Relaxed point defects in MoSSe (P63mc)

Each is one defect in a periodic cell, named by the atoms that it adds and removes. Nearby atoms may have rearranged, and its site needn't be the most stable one. Unless it was free, the lattice is the bulk crystal's, which may come from another functional.

One S vacancy (Mo18S17Se18, charge -1, atomic moments summing to 0.9 μB), loosely relaxed in r2SCAN+rVV10:
53
Lattice="9.7139 0 0 4.8569 8.4124 0 0 0 12.7331" pbc="T T T"
S 1.622 0.93 1.686
S 4.856 0.931 1.691
S 8.09 0.931 1.686
S 3.238 3.738 1.692
S 6.472 3.739 1.691
S 9.713 3.74 1.686
S 4.856 6.539 1.693
S 8.095 6.541 1.692
S 11.332 6.541 1.689
Mo 3.233 1.864 3.21
Mo 6.472 1.865 3.21
Mo 9.711 1.863 3.199
Mo 4.852 4.668 3.215
Mo 8.09 4.667 3.211
Mo 11.329 4.669 3.21
Mo 6.472 7.473 3.212
Mo 9.711 7.471 3.213
Mo 12.947 7.473 3.211
Se 1.612 0.937 4.904
Se 4.856 0.933 4.906
Se 8.1 0.936 4.903
Se 3.234 3.734 4.908
Se 6.477 3.735 4.908
Se 9.714 3.728 4.903
Se 4.856 6.543 4.908
Se 8.094 6.54 4.907
Se 11.334 6.54 4.908
S 3.2 1.868 7.994
S 6.518 1.891 7.984
S 8.115 4.609 7.992
S 11.303 4.62 7.995
S 4.861 4.675 8.008
S 6.464 7.525 8.007
S 9.721 7.479 7.985
S 12.984 7.548 8.014
Mo 4.866 0.946 9.505
Mo 3.228 3.731 9.506
Mo 6.497 3.728 9.52
Mo 9.699 3.691 9.535
Mo 8.107 6.531 9.503
Mo 11.342 6.544 9.499
Mo 4.873 6.564 9.508
Mo 1.649 0.932 9.572
Mo 8.093 1.003 9.556
Se 3.257 1.87 11.228
Se 6.475 1.861 11.229
Se 9.729 1.851 11.219
Se 4.853 4.679 11.192
Se 8.12 4.667 11.21
Se 11.322 4.664 11.198
Se 6.496 7.453 11.221
Se 9.728 7.473 11.18
Se 12.951 7.488 11.202

One Mo vacancy (Mo17S18Se18, charge -4, atomic moments summing to 1.6 μB), relaxed in r2SCAN+rVV10:
53
Lattice="9.7139 0 0 4.8569 8.4124 0 0 0 12.7331" pbc="T T T"
S 4.861 0.922 1.628
S 3.211 3.722 1.62
S 6.465 3.726 1.61
S 9.703 3.803 1.57
S 8.108 6.545 1.607
S 11.32 6.559 1.594
S 1.633 0.908 1.656
S 8.121 0.947 1.716
S 4.848 6.6 1.665
Mo 3.245 1.838 3.129
Mo 6.451 1.86 3.136
Mo 4.839 4.676 3.131
Mo 8.096 4.676 3.1
Mo 11.288 4.702 3.106
Mo 9.716 7.449 3.149
Mo 6.558 7.476 3.147
Mo 12.861 7.477 3.159
Se 9.697 3.624 4.71
Se 4.858 0.922 4.837
Se 3.201 3.725 4.804
Se 6.476 3.737 4.809
Se 8.118 6.497 4.838
Se 4.855 6.575 4.808
Se 1.645 0.884 4.861
Se 8.068 0.9 4.891
Se 11.305 6.511 4.863
S 3.244 1.879 8.06
S 6.484 1.878 8.058
S 9.723 1.884 8.063
S 4.864 4.687 8.063
S 8.104 4.683 8.06
S 11.338 4.682 8.059
S 6.482 7.486 8.06
S 9.719 7.489 8.066
S 12.957 7.493 8.056
Mo 1.633 0.942 9.585
Mo 8.101 0.948 9.584
Mo 4.867 0.953 9.588
Mo 6.488 3.746 9.585
Mo 3.245 3.75 9.586
Mo 9.723 3.759 9.59
Mo 4.863 6.56 9.589
Mo 8.098 6.554 9.588
Mo 11.348 6.552 9.586
Se 3.24 1.875 11.297
Se 6.489 1.873 11.299
Se 9.722 1.88 11.288
Se 4.866 4.684 11.29
Se 8.102 4.682 11.295
Se 11.339 4.683 11.296
Se 6.482 7.493 11.296
Se 9.724 7.487 11.29
Se 12.956 7.497 11.296

One Mo vacancy (Mo17S18Se18, charge -3, atomic moments summing to 2.5 μB), relaxed in r2SCAN+rVV10:
53
Lattice="9.7139 0 0 4.8569 8.4124 0 0 0 12.7331" pbc="T T T"
S 1.64 0.893 1.601
S 4.85 0.916 1.603
S 8.065 0.905 1.587
S 3.197 3.711 1.624
S 6.484 3.72 1.612
S 9.694 3.776 1.607
S 4.85 6.546 1.612
S 8.11 6.548 1.601
S 11.311 6.537 1.599
Mo 3.235 1.815 3.118
Mo 6.459 1.829 3.105
Mo 4.842 4.656 3.119
Mo 8.113 4.694 3.104
Mo 11.288 4.694 3.124
Mo 6.51 7.47 3.101
Mo 9.714 7.472 3.137
Mo 12.909 7.472 3.098
Se 1.576 0.925 4.794
Se 4.865 0.924 4.829
Se 8.184 0.979 4.755
Se 3.205 3.714 4.798
Se 6.49 3.721 4.79
Se 9.698 3.726 4.81
Se 8.091 6.537 4.823
Se 4.851 6.555 4.787
Se 11.337 6.555 4.83
S 3.243 1.877 8.083
S 6.484 1.876 8.082
S 9.721 1.881 8.087
S 4.862 4.684 8.086
S 8.103 4.683 8.083
S 11.338 4.682 8.082
S 6.48 7.489 8.083
S 9.719 7.488 8.089
S 12.958 7.491 8.081
Mo 1.63 0.943 9.608
Mo 8.102 0.944 9.608
Mo 4.866 0.951 9.609
Mo 3.243 3.748 9.608
Mo 6.488 3.748 9.605
Mo 9.723 3.757 9.609
Mo 4.864 6.559 9.608
Mo 8.099 6.554 9.608
Mo 11.346 6.554 9.608
Se 3.24 1.873 11.317
Se 6.489 1.873 11.317
Se 9.721 1.88 11.31
Se 4.865 4.681 11.306
Se 8.102 4.681 11.313
Se 11.337 4.682 11.314
Se 6.482 7.492 11.316
Se 9.721 7.486 11.309
Se 12.956 7.494 11.318

One Mo vacancy (Mo17S18Se18, charge -5, atomic moments summing to 0.8 μB), relaxed in r2SCAN+rVV10:
53
Lattice="9.7139 0 0 4.8569 8.4124 0 0 0 12.7331" pbc="T T T"
S 9.702 3.843 1.53
S 1.616 0.916 1.649
S 4.855 0.923 1.579
S 3.205 3.71 1.591
S 6.486 3.716 1.589
S 4.85 6.574 1.621
S 8.1 6.573 1.571
S 11.328 6.574 1.566
S 8.134 0.962 1.714
Mo 3.252 1.816 3.1
Mo 6.441 1.831 3.103
Mo 4.846 4.664 3.096
Mo 8.113 4.727 3.066
Mo 11.294 4.718 3.07
Mo 6.528 7.455 3.118
Mo 9.71 7.471 3.118
Mo 12.896 7.452 3.131
Se 9.692 3.657 4.673
Se 1.642 0.891 4.822
Se 4.858 0.924 4.824
Se 3.195 3.72 4.765
Se 6.5 3.729 4.762
Se 4.855 6.544 4.791
Se 8.112 6.523 4.812
Se 11.311 6.52 4.827
Se 8.053 0.89 4.87
S 3.242 1.879 8.083
S 6.483 1.873 8.083
S 9.725 1.885 8.091
S 4.866 4.684 8.09
S 8.103 4.683 8.085
S 11.336 4.679 8.085
S 6.478 7.479 8.086
S 9.72 7.486 8.095
S 12.956 7.493 8.082
Mo 1.638 0.934 9.609
Mo 8.098 0.947 9.608
Mo 4.862 0.953 9.613
Mo 3.246 3.748 9.613
Mo 6.489 3.74 9.613
Mo 9.718 3.766 9.618
Mo 11.35 6.548 9.615
Mo 4.858 6.557 9.615
Mo 8.095 6.55 9.618
Se 3.241 1.873 11.331
Se 6.487 1.866 11.336
Se 9.724 1.879 11.314
Se 4.869 4.678 11.328
Se 8.097 4.683 11.33
Se 11.34 4.68 11.329
Se 6.477 7.488 11.33
Se 9.729 7.488 11.329
Se 12.954 7.501 11.33

One interstitial S atom (Mo18S19Se18, charge -2), relaxed in r2SCAN+rVV10:
55
Lattice="9.7139 0 0 4.8569 8.4124 0 0 0 12.7331" pbc="T T T"
S 0.004 0 0.062
S 8.074 0.95 1.836
S 1.649 0.961 1.844
S 4.858 0.961 1.799
S 3.253 3.742 1.8
S 6.461 3.738 1.8
S 9.713 3.73 1.783
S 4.853 6.53 1.839
S 8.081 6.557 1.782
S 11.342 6.557 1.785
Mo 9.712 1.87 3.334
Mo 8.088 4.674 3.297
Mo 11.331 4.673 3.297
Mo 6.47 7.485 3.332
Mo 9.707 7.489 3.295
Mo 12.947 7.481 3.334
Mo 3.244 1.883 3.362
Mo 6.466 1.883 3.36
Mo 4.857 4.665 3.362
Se 1.619 0.941 5.031
Se 4.858 0.928 5.027
Se 8.095 0.941 5.029
Se 3.224 3.756 5.027
Se 6.491 3.752 5.027
Se 9.713 3.76 4.998
Se 8.107 6.544 4.993
Se 11.31 6.54 4.996
Se 4.857 6.551 5.028
S 9.72 1.849 7.888
S 3.263 1.868 7.924
S 6.469 1.865 7.923
S 8.064 4.646 7.87
S 11.371 4.648 7.869
S 4.862 4.65 7.917
S 6.474 7.472 7.889
S 9.721 7.497 7.867
S 12.966 7.474 7.882
Mo 9.718 3.756 9.339
Mo 8.12 6.521 9.346
Mo 11.326 6.525 9.347
Mo 1.629 0.929 9.417
Mo 4.87 0.923 9.442
Mo 8.107 0.924 9.414
Mo 3.251 3.735 9.441
Mo 6.479 3.731 9.44
Mo 4.863 6.54 9.412
Se 3.238 1.853 11.135
Se 6.493 1.85 11.136
Se 9.72 1.893 11.095
Se 4.861 4.679 11.136
Se 8.12 4.673 11.084
Se 11.314 4.67 11.087
Se 6.512 7.45 11.092
Se 9.717 7.439 11.092
Se 12.92 7.446 11.085

One interstitial S atom (Mo18S19Se18, charge -1, atomic moments summing to 0.8 μB), relaxed in r2SCAN+rVV10:
55
Lattice="9.7139 0 0 4.8569 8.4124 0 0 0 12.7331" pbc="T T T"
S 4.858 8.377 0.089
S 1.702 1.099 1.847
S 4.892 1.07 1.791
S 8.092 1.094 1.835
S 6.496 3.85 1.774
S 9.745 3.843 1.769
S 3.284 3.851 1.778
S 4.887 6.708 1.796
S 8.119 6.67 1.766
S 11.371 6.67 1.768
Mo 3.289 2.003 3.348
Mo 6.489 2.004 3.346
Mo 9.746 1.99 3.326
Mo 4.892 4.788 3.314
Mo 8.117 4.787 3.279
Mo 11.365 4.785 3.28
Mo 6.516 7.613 3.313
Mo 9.74 7.592 3.284
Mo 12.968 7.612 3.312
Se 4.892 1.03 5.019
Se 1.66 1.058 5.02
Se 8.122 1.059 5.017
Se 3.271 3.882 5.003
Se 6.508 3.877 5.002
Se 9.745 3.875 4.981
Se 8.137 6.65 4.979
Se 11.349 6.647 4.979
Se 4.889 6.672 4.986
S 9.688 1.728 7.928
S 3.222 1.761 7.94
S 6.442 1.759 7.936
S 4.831 4.535 7.932
S 8.057 4.525 7.892
S 11.317 4.523 7.892
S 6.448 7.358 7.896
S 9.686 7.398 7.878
S 12.923 7.359 7.89
Mo 1.607 0.799 9.441
Mo 8.061 0.798 9.435
Mo 9.683 3.625 9.393
Mo 4.83 6.422 9.415
Mo 8.094 6.403 9.362
Mo 11.282 6.407 9.363
Mo 4.836 0.823 9.453
Mo 3.213 3.624 9.456
Mo 6.455 3.619 9.456
Se 9.687 1.724 11.136
Se 4.83 4.567 11.144
Se 8.085 4.561 11.114
Se 11.284 4.561 11.112
Se 6.497 7.304 11.085
Se 9.683 7.333 11.101
Se 12.862 7.303 11.067
Se 3.208 1.745 11.151
Se 6.455 1.742 11.151

One interstitial Se atom (Mo18S18Se19, charge -2), loosely relaxed in r2SCAN+rVV10:
55
Lattice="9.7139 0 0 4.8569 8.4124 0 0 0 12.7331" pbc="T T T"
Se 0.005 0 0.08
S 4.857 0.962 1.826
S 3.255 3.739 1.827
S 6.457 3.734 1.828
S 9.711 3.723 1.809
S 8.075 6.557 1.807
S 11.345 6.557 1.812
S 1.656 0.964 1.893
S 8.062 0.951 1.886
S 4.85 6.516 1.89
Mo 8.086 4.672 3.321
Mo 11.329 4.67 3.321
Mo 9.705 7.487 3.318
Mo 3.247 1.885 3.395
Mo 6.46 1.883 3.395
Mo 9.71 1.871 3.373
Mo 4.856 4.656 3.398
Mo 6.471 7.48 3.371
Mo 12.942 7.477 3.375
Se 9.712 3.763 5.024
Se 8.11 6.539 5.019
Se 11.302 6.534 5.023
Se 1.621 0.94 5.065
Se 4.855 0.924 5.056
Se 8.091 0.941 5.064
Se 3.22 3.754 5.057
Se 6.493 3.751 5.057
Se 4.856 6.544 5.063
S 8.06 4.647 7.84
S 11.377 4.649 7.839
S 9.723 7.503 7.838
S 12.963 7.474 7.848
S 3.271 1.874 7.897
S 6.464 1.87 7.896
S 9.721 1.856 7.852
S 4.863 4.646 7.89
S 6.479 7.472 7.854
Mo 9.719 3.766 9.301
Mo 8.128 6.52 9.31
Mo 11.322 6.524 9.313
Mo 1.635 0.935 9.375
Mo 4.872 0.924 9.419
Mo 8.104 0.929 9.373
Mo 3.253 3.737 9.417
Mo 6.479 3.733 9.416
Mo 4.864 6.537 9.371
Se 9.722 1.913 11.039
Se 6.528 7.445 11.038
Se 12.91 7.442 11.033
Se 3.235 1.853 11.11
Se 6.5 1.851 11.112
Se 4.863 4.687 11.11
Se 8.124 4.677 11.054
Se 11.313 4.674 11.059
Se 9.719 7.438 11.066

One interstitial Se atom (Mo18S18Se19, charge -1, atomic moments summing to 0.8 μB), relaxed in r2SCAN+rVV10:
55
Lattice="9.7139 0 0 4.8569 8.4124 0 0 0 12.7331" pbc="T T T"
Se 4.856 8.376 0.101
S 4.885 1.057 1.822
S 3.279 3.833 1.809
S 6.487 3.831 1.807
S 9.738 3.823 1.798
S 8.107 6.656 1.794
S 11.369 6.656 1.797
S 1.7 1.085 1.894
S 8.075 1.081 1.885
S 4.879 6.665 1.861
Mo 8.11 4.77 3.307
Mo 11.358 4.768 3.307
Mo 9.733 7.576 3.31
Mo 3.285 1.989 3.385
Mo 6.478 1.99 3.385
Mo 9.738 1.975 3.366
Mo 4.884 4.761 3.355
Mo 6.512 7.594 3.355
Mo 12.956 7.593 3.356
Se 3.259 3.864 5.037
Se 6.505 3.86 5.038
Se 9.738 3.861 5.011
Se 4.882 6.649 5.027
Se 8.134 6.631 5.008
Se 11.335 6.627 5.01
Se 1.654 1.043 5.056
Se 4.883 1.011 5.051
Se 8.113 1.044 5.054
S 9.695 7.418 7.845
S 3.236 1.781 7.909
S 6.444 1.779 7.906
S 9.695 1.75 7.888
S 4.837 4.548 7.901
S 8.059 4.541 7.858
S 11.33 4.54 7.858
S 6.459 7.373 7.86
S 12.927 7.374 7.853
Mo 8.107 6.417 9.322
Mo 11.285 6.421 9.323
Mo 1.619 0.82 9.397
Mo 4.844 0.839 9.426
Mo 8.064 0.817 9.392
Mo 3.221 3.641 9.428
Mo 6.46 3.636 9.428
Mo 9.691 3.652 9.353
Mo 4.836 6.436 9.373
Se 6.515 7.316 11.033
Se 12.863 7.316 11.019
Se 3.212 1.758 11.122
Se 6.467 1.756 11.123
Se 9.694 1.769 11.07
Se 4.837 4.588 11.116
Se 8.094 4.58 11.081
Se 11.29 4.58 11.081
Se 9.691 7.347 11.071

One interstitial Mo atom (Mo19S18Se18, charge +4), loosely relaxed in r2SCAN+rVV10:
55
Lattice="9.7139 0 0 4.8569 8.4124 0 0 0 12.7331" pbc="T T T"
S 1.679 0.977 1.605
S 4.902 0.993 1.618
S 8.114 0.975 1.607
S 3.303 3.761 1.616
S 6.494 3.759 1.618
S 9.755 3.787 1.584
S 4.894 6.553 1.606
S 8.152 6.567 1.581
S 11.375 6.577 1.595
Mo 9.748 1.924 3.088
Mo 8.127 4.699 3.118
Mo 11.375 4.7 3.115
Mo 6.535 7.49 3.084
Mo 9.748 7.507 3.115
Mo 12.986 7.505 3.109
Mo 3.286 1.906 3.15
Mo 6.503 1.905 3.154
Mo 4.895 4.688 3.155
Se 1.617 0.938 4.795
Se 4.897 0.956 4.828
Se 8.181 0.961 4.817
Se 3.269 3.775 4.833
Se 6.528 3.775 4.845
Se 9.755 3.776 4.807
Se 4.919 6.614 4.813
Se 8.141 6.574 4.807
Se 11.374 6.575 4.804
Mo 0.19 0.088 6.702
S 3.2 1.841 7.978
S 6.405 1.848 7.981
S 9.574 1.921 8.035
S 4.808 4.619 7.976
S 8.039 4.633 7.975
S 11.297 4.65 7.978
S 6.479 7.326 8.032
S 9.681 7.448 7.984
S 12.908 7.461 7.965
Mo 1.537 0.885 9.436
Mo 4.811 0.91 9.498
Mo 8.003 0.924 9.531
Mo 3.196 3.708 9.493
Mo 6.426 3.708 9.507
Mo 9.672 3.761 9.491
Mo 4.804 6.476 9.512
Mo 8.099 6.485 9.494
Mo 11.286 6.51 9.485
Se 3.151 1.818 11.169
Se 6.409 1.842 11.221
Se 9.668 1.841 11.189
Se 4.801 4.637 11.213
Se 8.052 4.639 11.221
Se 11.29 4.646 11.202
Se 6.43 7.442 11.185
Se 9.673 7.445 11.204
Se 12.9 7.442 11.205

One interstitial Mo atom (Mo19S18Se18, charge +2), relaxed in r2SCAN+rVV10:
55
Lattice="9.7139 0 0 4.8569 8.4124 0 0 0 12.7331" pbc="T T T"
Mo 3.22 1.861 0.544
S 8.085 0.946 1.764
S 6.469 3.74 1.754
S 9.712 3.74 1.756
S 4.858 6.536 1.762
S 8.091 6.548 1.755
S 11.319 6.54 1.753
S 1.623 0.943 1.867
S 4.825 0.951 1.865
S 3.231 3.705 1.862
Mo 6.475 1.885 3.29
Mo 9.687 1.883 3.293
Mo 4.867 4.67 3.289
Mo 8.086 4.67 3.261
Mo 11.301 4.682 3.29
Mo 9.702 7.449 3.292
Mo 6.471 7.45 3.294
Mo 12.937 7.473 3.264
Mo 3.22 1.86 3.447
Se 1.561 0.905 5.035
Se 4.891 0.909 5.03
Se 8.081 0.92 4.979
Se 6.487 3.749 4.987
Se 9.694 3.744 4.986
Se 3.23 3.786 5.028
Se 4.835 6.544 4.979
Se 8.087 6.529 4.987
Se 11.337 6.548 4.98
S 3.248 1.872 7.878
S 6.523 1.883 7.915
S 9.686 1.881 7.917
S 4.898 4.702 7.915
S 8.104 4.677 7.95
S 11.309 4.701 7.915
S 6.472 7.444 7.915
S 9.73 7.44 7.913
S 12.957 7.478 7.954
Mo 1.585 0.913 9.377
Mo 4.919 0.909 9.375
Mo 3.249 3.803 9.375
Mo 8.106 0.941 9.465
Mo 6.485 3.742 9.46
Mo 9.729 3.741 9.459
Mo 4.869 6.548 9.466
Mo 11.34 6.545 9.467
Mo 8.106 6.554 9.458
Se 3.251 1.877 10.885
Se 6.467 1.86 11.141
Se 9.74 1.862 11.141
Se 4.848 4.665 11.142
Se 11.356 4.663 11.146
Se 6.484 7.499 11.141
Se 9.72 7.498 11.145
Se 8.103 4.676 11.156
Se 12.957 7.477 11.167

One interstitial Mo atom (Mo19S18Se18, charge +3, atomic moments summing to 2.8 μB), loosely relaxed in r2SCAN+rVV10:
55
Lattice="9.7139 0 0 4.8569 8.4124 0 0 0 12.7331" pbc="T T T"
S 1.643 0.949 1.566
S 4.866 0.954 1.57
S 8.083 0.95 1.563
S 3.26 3.738 1.571
S 6.469 3.737 1.571
S 9.72 3.757 1.557
S 4.865 6.526 1.563
S 8.112 6.542 1.557
S 11.33 6.542 1.554
Mo 3.26 1.881 3.098
Mo 6.462 1.885 3.099
Mo 9.716 1.889 3.059
Mo 4.864 4.652 3.101
Mo 8.093 4.672 3.087
Mo 11.343 4.672 3.084
Mo 6.494 7.469 3.059
Mo 9.718 7.485 3.083
Mo 12.942 7.471 3.057
Se 1.622 0.939 4.744
Se 8.104 0.939 4.743
Se 4.865 6.547 4.745
Se 4.864 0.937 4.792
Se 3.243 3.743 4.795
Se 6.489 3.746 4.804
Se 9.723 3.749 4.774
Se 8.108 6.547 4.774
Se 11.338 6.546 4.77
Mo 4.852 8.403 6.544
S 3.233 1.87 8.031
S 6.457 1.869 8.026
S 4.845 4.662 8.026
S 8.082 4.668 8.01
S 11.324 4.67 8.021
S 9.703 7.476 8.024
S 9.708 1.885 8.051
S 6.484 7.471 8.059
S 12.928 7.468 8.056
Mo 4.85 0.935 9.548
Mo 3.231 3.74 9.547
Mo 6.471 3.74 9.542
Mo 9.703 3.765 9.533
Mo 8.11 6.524 9.535
Mo 11.304 6.53 9.536
Mo 1.63 0.947 9.57
Mo 8.071 0.948 9.564
Mo 4.852 6.522 9.565
Se 6.462 1.871 11.248
Se 9.702 1.881 11.244
Se 4.85 4.663 11.248
Se 8.091 4.671 11.241
Se 11.314 4.672 11.241
Se 6.479 7.465 11.243
Se 9.703 7.467 11.242
Se 12.93 7.468 11.24
Se 3.235 1.871 11.254

One interstitial Mo atom (Mo19S18Se18, charge +1, atomic moments summing to 0.8 μB), relaxed in r2SCAN+rVV10:
55
Lattice="9.7139 0 0 4.8569 8.4124 0 0 0 12.7331" pbc="T T T"
Mo 3.152 1.863 0.548
S 11.312 6.543 1.746
S 1.564 0.896 1.837
S 8.063 0.939 1.763
S 4.801 0.975 1.832
S 3.249 3.713 1.837
S 6.459 3.742 1.758
S 9.71 3.725 1.761
S 4.841 6.528 1.77
S 8.071 6.549 1.761
Mo 6.46 1.885 3.289
Mo 9.668 1.856 3.297
Mo 4.859 4.668 3.303
Mo 8.082 4.666 3.261
Mo 11.306 4.685 3.28
Mo 6.445 7.444 3.31
Mo 9.693 7.455 3.28
Mo 12.924 7.47 3.269
Mo 3.196 1.86 3.434
Se 1.552 0.902 5.034
Se 4.872 0.91 5.012
Se 8.063 0.919 4.984
Se 6.487 3.745 4.987
Se 9.694 3.739 4.975
Se 3.216 3.78 5.02
Se 4.819 6.539 4.992
Se 8.089 6.527 4.98
Se 11.32 6.546 4.974
S 3.266 1.876 7.883
S 6.537 1.888 7.917
S 9.703 1.888 7.921
S 4.915 4.702 7.917
S 11.319 4.701 7.919
S 6.492 7.448 7.917
S 9.741 7.443 7.917
S 8.118 4.68 7.954
S 12.971 7.482 7.956
Mo 1.607 0.92 9.379
Mo 4.934 0.914 9.381
Mo 3.265 3.805 9.377
Mo 8.122 0.946 9.467
Mo 6.501 3.745 9.464
Mo 9.741 3.745 9.464
Mo 11.351 6.546 9.466
Mo 4.886 6.551 9.464
Mo 8.119 6.556 9.462
Se 3.277 1.884 10.914
Se 6.482 1.861 11.144
Se 9.762 1.863 11.146
Se 4.86 4.67 11.142
Se 11.373 4.666 11.148
Se 6.499 7.509 11.143
Se 9.737 7.5 11.147
Se 8.116 4.68 11.163
Se 12.971 7.48 11.165

S in place of one Mo atom (Mo17S19Se18, charge -2), relaxed in r2SCAN+rVV10:
54
Lattice="9.7139 0 0 4.8569 8.4124 0 0 0 12.7331" pbc="T T T"
S 4.858 0.909 1.622
S 8.05 0.854 1.58
S 6.486 3.73 1.637
S 9.788 3.854 1.584
S 4.877 6.52 1.647
S 8.106 6.552 1.645
S 11.34 6.571 1.584
S 1.649 0.893 1.668
S 3.241 3.706 1.651
S 9.036 2.282 3.059
Mo 8.144 4.704 3.149
Mo 11.374 4.755 3.142
Mo 12.939 7.401 3.147
Mo 3.258 1.819 3.158
Mo 6.443 1.814 3.154
Mo 4.863 4.647 3.155
Mo 6.492 7.447 3.157
Mo 9.735 7.467 3.164
Se 3.24 3.703 4.834
Se 6.501 3.728 4.843
Se 4.881 6.519 4.843
Se 8.102 6.546 4.846
Se 1.674 0.878 4.902
Se 4.857 0.916 4.871
Se 8.09 0.882 4.876
Se 9.771 3.797 4.869
Se 11.348 6.558 4.893
S 3.246 1.866 8.058
S 6.485 1.865 8.057
S 9.727 1.869 8.058
S 4.866 4.672 8.055
S 8.103 4.672 8.058
S 11.344 4.669 8.058
S 6.482 7.474 8.056
S 9.72 7.477 8.059
S 12.966 7.479 8.057
Mo 1.634 0.931 9.578
Mo 4.868 0.937 9.581
Mo 8.11 0.938 9.579
Mo 3.253 3.737 9.581
Mo 6.487 3.737 9.576
Mo 9.728 3.741 9.58
Mo 4.873 6.54 9.582
Mo 8.103 6.546 9.58
Mo 11.348 6.543 9.575
Se 3.244 1.861 11.285
Se 6.489 1.867 11.276
Se 9.728 1.866 11.276
Se 4.871 4.667 11.281
Se 8.1 4.67 11.274
Se 11.346 4.674 11.274
Se 6.486 7.478 11.284
Se 9.727 7.475 11.277
Se 12.962 7.475 11.275

Se in place of one Mo atom (Mo17S18Se19, charge +2), relaxed in r2SCAN+rVV10:
54
Lattice="9.7139 0 0 4.8569 8.4124 0 0 0 12.7331" pbc="T T T"
S 1.74 0.77 1.571
S 3.24 3.734 1.649
S 9.615 3.935 1.579
S 8.132 6.566 1.63
S 4.863 0.914 1.671
S 6.468 3.697 1.718
S 4.836 6.543 1.682
S 11.292 6.53 1.657
S 8.055 0.88 1.819
Se 10.273 2.212 3.062
Mo 3.252 1.849 3.175
Mo 4.837 4.661 3.194
Mo 11.323 4.702 3.176
Mo 8.041 4.767 3.183
Mo 6.529 7.387 3.169
Mo 12.862 7.429 3.171
Mo 9.698 7.473 3.218
Mo 6.39 1.814 3.275
Se 1.616 0.801 4.869
Se 4.768 0.923 4.948
Se 3.205 3.731 4.886
Se 6.462 3.743 4.897
Se 9.63 3.831 4.884
Se 4.826 6.549 4.862
Se 8.104 6.549 4.937
Se 11.316 6.536 4.929
Se 7.938 0.879 4.967
S 3.241 1.871 8.027
S 6.484 1.857 8.025
S 9.714 1.866 8.028
S 4.86 4.671 8.027
S 8.101 4.67 8.025
S 11.332 4.67 8.025
S 6.474 7.477 8.029
S 9.718 7.48 8.029
S 12.958 7.481 8.031
Mo 1.625 0.942 9.538
Mo 4.869 0.94 9.534
Mo 8.101 0.935 9.54
Mo 3.245 3.743 9.535
Mo 6.485 3.737 9.53
Mo 9.724 3.74 9.539
Mo 4.864 6.547 9.54
Mo 8.103 6.545 9.533
Mo 11.343 6.549 9.535
Se 3.243 1.87 11.228
Se 6.483 1.867 11.234
Se 9.715 1.867 11.235
Se 4.862 4.67 11.227
Se 8.093 4.672 11.223
Se 11.338 4.675 11.226
Se 6.48 7.475 11.226
Se 9.719 7.476 11.225
Se 12.952 7.479 11.238

Se in place of one Mo atom (Mo17S18Se19, charge -2), loosely relaxed in r2SCAN+rVV10:
54
Lattice="9.7139 0 0 4.8569 8.4124 0 0 0 12.7331" pbc="T T T"
S 1.793 0.897 1.56
S 4.874 0.92 1.569
S 7.94 0.895 1.555
S 6.462 3.753 1.643
S 9.699 3.809 1.634
S 8.108 6.546 1.648
S 4.857 6.553 1.647
S 11.315 6.554 1.62
S 3.219 3.738 1.65
Se 9.723 1.237 3.105
Mo 6.372 1.876 3.148
Mo 8.087 4.694 3.142
Mo 11.312 4.714 3.147
Mo 3.349 1.848 3.153
Mo 4.838 4.682 3.154
Mo 6.529 7.479 3.158
Mo 9.718 7.497 3.166
Mo 12.886 7.45 3.161
Se 3.212 3.747 4.834
Se 6.474 3.762 4.834
Se 8.109 6.522 4.845
Se 4.859 6.554 4.85
Se 1.75 0.905 4.919
Se 4.877 0.923 4.916
Se 7.98 0.905 4.926
Se 9.697 3.785 4.859
Se 11.315 6.531 4.872
S 3.241 1.87 8.063
S 6.479 1.871 8.063
S 9.717 1.873 8.062
S 4.857 4.674 8.055
S 8.1 4.672 8.059
S 11.331 4.672 8.06
S 6.477 7.475 8.06
S 9.716 7.478 8.061
S 12.953 7.479 8.059
Mo 1.624 0.937 9.581
Mo 4.862 0.937 9.584
Mo 8.102 0.938 9.582
Mo 3.242 3.743 9.582
Mo 6.479 3.745 9.579
Mo 9.718 3.743 9.586
Mo 4.859 6.542 9.578
Mo 8.1 6.542 9.582
Mo 11.338 6.544 9.581
Se 3.24 1.869 11.279
Se 6.481 1.872 11.278
Se 9.717 1.868 11.282
Se 4.86 4.675 11.282
Se 8.095 4.671 11.284
Se 11.333 4.673 11.284
Se 6.475 7.472 11.274
Se 9.717 7.474 11.28
Se 12.955 7.476 11.276

Se in place of one Mo atom (Mo17S18Se19, charge +1, atomic moments summing to 0.8 μB), relaxed in r2SCAN+rVV10:
54
Lattice="9.7139 0 0 4.8569 8.4124 0 0 0 12.7331" pbc="T T T"
S 1.736 0.769 1.574
S 9.623 3.937 1.579
S 8.127 6.563 1.63
S 4.856 0.913 1.662
S 3.228 3.732 1.652
S 6.466 3.704 1.707
S 4.832 6.54 1.684
S 11.297 6.541 1.657
S 8.057 0.893 1.82
Se 10.28 2.214 3.065
Mo 3.256 1.836 3.175
Mo 6.396 1.817 3.247
Mo 4.833 4.658 3.189
Mo 11.316 4.713 3.178
Mo 8.041 4.76 3.178
Mo 6.523 7.39 3.168
Mo 12.87 7.431 3.186
Mo 9.698 7.474 3.214
Se 1.623 0.804 4.87
Se 4.792 0.922 4.942
Se 3.204 3.724 4.883
Se 6.458 3.737 4.884
Se 9.627 3.833 4.881
Se 4.831 6.54 4.864
Se 8.102 6.549 4.93
Se 11.312 6.536 4.93
Se 7.947 0.872 4.963
S 3.239 1.869 8.024
S 6.482 1.863 8.024
S 9.715 1.867 8.026
S 4.86 4.673 8.025
S 8.1 4.671 8.025
S 11.333 4.67 8.024
S 6.476 7.478 8.026
S 9.719 7.479 8.025
S 12.956 7.48 8.028
Mo 1.624 0.94 9.543
Mo 4.866 0.939 9.54
Mo 8.1 0.936 9.543
Mo 3.244 3.742 9.539
Mo 6.483 3.738 9.538
Mo 9.721 3.739 9.543
Mo 4.862 6.547 9.544
Mo 8.102 6.546 9.539
Mo 11.342 6.548 9.54
Se 3.243 1.87 11.231
Se 6.481 1.867 11.239
Se 9.714 1.868 11.239
Se 4.861 4.671 11.233
Se 8.094 4.672 11.228
Se 11.338 4.674 11.231
Se 6.479 7.475 11.231
Se 9.719 7.477 11.23
Se 12.952 7.48 11.24
